Relaxed point defects in NdNi4Eu (F-43m)

Each is one defect in a periodic cell, named by the atoms that it adds and removes. Nearby atoms may have rearranged, and its site needn't be the most stable one. Unless it was free, the lattice is the bulk crystal's, which may come from another functional.

One interstitial H atom (Eu8HNd8Ni32, net moment 53.2 μB), relaxed in r2SCAN with the lattice free:
49
Lattice="7.2438 0 -7.2438 -7.2438 -7.2438 0 0 7.2438 -7.2438" pbc="T T T"
Eu 1.811 1.813 -12.681
Eu 5.439 5.429 -12.681
Ni 0.901 -0.907 -11.77
Ni -0.899 0.903 -11.775
Ni 4.531 2.723 -11.77
Ni 2.722 4.523 -11.775
Nd 3.625 -0.001 -10.851
Ni -0.894 -0.907 -9.976
Ni 0.906 0.903 -9.971
Ni 2.722 2.719 -9.971
Ni 4.531 4.518 -9.976
Eu 1.812 -1.815 -9.065
Eu -1.805 1.813 -9.065
Eu 5.439 1.813 -9.065
Eu 1.811 5.429 -9.065
Ni 0.901 -4.52 -8.157
Ni -0.894 -2.726 -8.157
Ni -2.659 -0.961 -8.211
Ni 4.529 -0.905 -8.155
Ni 2.721 0.903 -8.155
Ni -4.578 0.959 -8.211
Ni 0.906 2.719 -8.155
Ni -0.899 4.523 -8.155
Nd 3.625 -3.601 -7.251
H -3.619 -0.001 -7.251
Nd 0.026 -0.001 -7.251
Nd 7.225 -0.001 -7.251
Nd 3.625 3.599 -7.251
Ni -0.899 -4.525 -6.347
Ni 0.906 -2.721 -6.347
Ni -4.578 -0.961 -6.291
Ni 2.721 -0.905 -6.347
Ni 4.529 0.903 -6.347
Ni -2.659 0.959 -6.291
Ni -0.894 2.723 -6.345
Ni 0.901 4.518 -6.345
Eu -1.805 -1.815 -5.437
Eu 1.812 1.813 -5.437
Ni -2.715 -4.525 -4.531
Ni -4.524 -2.726 -4.526
Ni 0.906 -0.905 -4.531
Ni -0.894 0.904 -4.526
Nd 3.625 -0.001 -3.651
Nd 0.003 -3.623 -3.629
Nd 0.003 3.621 -3.629
Ni -4.524 -4.52 -2.732
Ni -2.715 -2.721 -2.727
Ni -0.899 -0.905 -2.727
Ni 0.901 0.904 -2.732
